Relaxed structures from a DFT study of the aqueous cleavage of the Si-O bond of SiF3-OB(OH)3⁻ (a cluster model of borosilicate glass) by F⁻; 3 further explicit waters

They can include metastable forms and fragments. Learned potentials proposed many of the starting structures.

The reactants' complex (1 B, 4 F, 9 H, 7 O and 1 Si atoms, charge -2, singlet), relaxed in B3LYP-D4 in a continuum of water:
22
pbc="F F F"
O 1.105 -1.594 0.646
B 1.081 -1.085 -0.739
O -0.007 -1.569 -1.551
O 2.359 -1.37 -1.377
O 0.918 0.452 -0.561
Si 1.703 1.445 0.367
F 3.285 1.445 0.142
F 1.535 1.225 1.938
F 1.247 2.95 0.102
F -2.495 -1.066 -0.616
O -1.743 1.337 -1.242
O -1.7 1.823 1.57
O -1.368 -0.955 1.733
H 1.208 -2.556 0.644
H -0.897 -1.391 -1.169
H 2.317 -1.175 -2.323
H -2.128 0.437 -1.043
H -0.784 1.158 -1.201
H -1.539 0.869 1.755
H -1.776 1.834 0.592
H -1.872 -1.032 0.876
H -0.448 -1.182 1.458

The products' complex (1 B, 4 F, 9 H, 7 O and 1 Si atoms, charge -2, singlet), relaxed in B3LYP-D4 in a continuum of water:
22
pbc="F F F"
O 1.049 -1.323 1.348
B -0.072 -0.43 1.771
O -0.323 -0.518 3.218
O 0.23 0.98 1.504
O -1.25 -0.847 0.963
Si 1.532 -0.163 -2.287
F 2.958 0.531 -2.715
F 1.63 -1.153 -3.653
F 0.152 0.505 -2.904
F 1.433 0.975 -1.004
O -2.19 0.476 -1.192
O -1.921 2.537 0.776
O 1.457 -1.461 -1.29
H 1.843 -1.138 1.869
H -0.603 -1.411 3.457
H 0.654 1.05 0.631
H -1.813 -0.055 -0.441
H -1.458 0.559 -1.826
H -2.158 1.985 0.002
H -1.329 -1.81 0.93
H 1.338 -1.317 -0.311
H -1.161 2.029 1.154

An intermediate (1 B, 4 F, 9 H, 7 O and 1 Si atoms, charge -2, singlet), relaxed in B3LYP-D4 in a continuum of water:
22
pbc="F F F"
O 1.34 0.645 -1.054
B 0.092 0 -1.545
O -0.372 0.58 -2.814
O 0.384 -1.433 -1.778
O -0.904 0.138 -0.466
Si -1.705 1.37 0.209
F -0.983 2.4 1.269
F -1.364 2.497 -1.04
F -2.167 0.403 1.564
F -3.306 1.602 -0.088
O 0.011 -0.982 2.59
O 2.058 0.525 1.514
O 0.518 -2.9 0.565
H 2.053 0.556 -1.702
H -0.753 1.45 -2.617
H -0.34 -1.842 -2.272
H -0.794 -0.525 2.273
H 0.306 -2.267 1.285
H 1.822 0.545 0.543
H 0.753 -0.417 2.264
H 0.473 -2.359 -0.261
H 2.879 0.014 1.561

An intermediate (1 B, 4 F, 9 H, 7 O and 1 Si atoms, charge -2, singlet), relaxed in B3LYP-D4 in a continuum of water:
22
pbc="F F F"
O -0.354 -2.699 0.13
B 0.353 -1.484 0.497
O -0.151 -0.838 1.72
O 1.769 -1.704 0.71
O 0.17 -0.489 -0.69
Si -1.413 0.201 -1.451
F -2.2 0 0.068
F -1.794 -1.433 -1.821
F -2.87 0.696 -2.169
F -0.566 0.352 -2.908
O 1.35 1.322 2.331
O 1.7 1.863 -0.388
O -0.936 1.826 -1.022
H -1.008 -2.506 -0.564
H -1.037 -0.493 1.52
H 2.127 -2.273 0.016
H 2.151 0.993 2.766
H 0.806 0.507 2.145
H 0.856 0.211 -0.626
H 1.669 1.759 0.591
H -1.385 2.126 -0.22
H 0.762 2.062 -0.635

An intermediate (1 B, 4 F, 9 H, 7 O and 1 Si atoms, charge -2, singlet), relaxed in B3LYP-D4 in a continuum of water:
22
pbc="F F F"
O 0.928 -0.956 1.578
B 0.61 -1.192 0.146
O 1.833 -1.632 -0.535
O -0.403 -2.306 0.009
O 0.037 -0.011 -0.493
Si -1.392 0.859 -0.182
F -1.561 1.235 -1.829
F -0.602 2.333 0.147
F -2.929 1.554 0.075
F -1.395 0.45 1.497
O 1.868 1.71 1.428
O 1.63 1.185 -2.27
O -2.366 -0.797 -0.49
H 0.135 -0.558 1.973
H 2.515 -0.95 -0.47
H -0.362 -2.914 0.76
H 1.67 0.75 1.514
H 1.082 2.042 0.954
H 1.04 0.732 -1.602
H 2.527 0.924 -2.015
H -1.711 -1.554 -0.261
H -3.154 -0.902 0.066

An intermediate (1 B, 4 F, 9 H, 7 O and 1 Si atoms, charge -2, singlet), relaxed in B3LYP-D4 in a continuum of water:
22
pbc="F F F"
O -0.458 1.041 -2.345
B -0.805 0.505 -1.057
O -0.454 -1.165 -1.212
O -2.217 0.548 -0.785
O -0.029 0.925 0.052
Si 1.71 0.99 0.26
F 1.567 0.416 1.873
F 1.609 2.603 0.839
F 3.427 1.06 0.461
F 1.95 1.621 -1.358
O -1.614 -2.349 0.945
O -1.231 0.015 2.237
O 1.876 -0.685 -0.348
H 0.47 1.338 -2.294
H -0.911 -1.654 -0.476
H -2.727 0.468 -1.602
H -0.782 0.406 1.428
H -2.566 -2.493 0.83
H -0.494 -0.086 2.858
H 0.535 -1.156 -0.949
H -1.542 -1.531 1.504
H 2.685 -0.817 -0.86

A reactant or product on its own (1 B, 3 F, 3 H, 4 O and 1 Si atoms, charge -1, singlet), relaxed in B3LYP-D4 in a continuum of water:
12
pbc="F F F"
O 0.941 1.648 1.01
B -0.127 0.841 0.424
O -1.167 1.717 -0.094
O -0.704 -0.154 1.331
O 0.477 0.01 -0.721
Si 0.259 -1.504 -1.063
F 0.892 -2.541 -0.026
F -1.261 -1.964 -1.231
F 0.949 -1.865 -2.458
H 1.656 1.082 1.333
H -0.783 2.455 -0.588
H -1.132 0.275 2.084
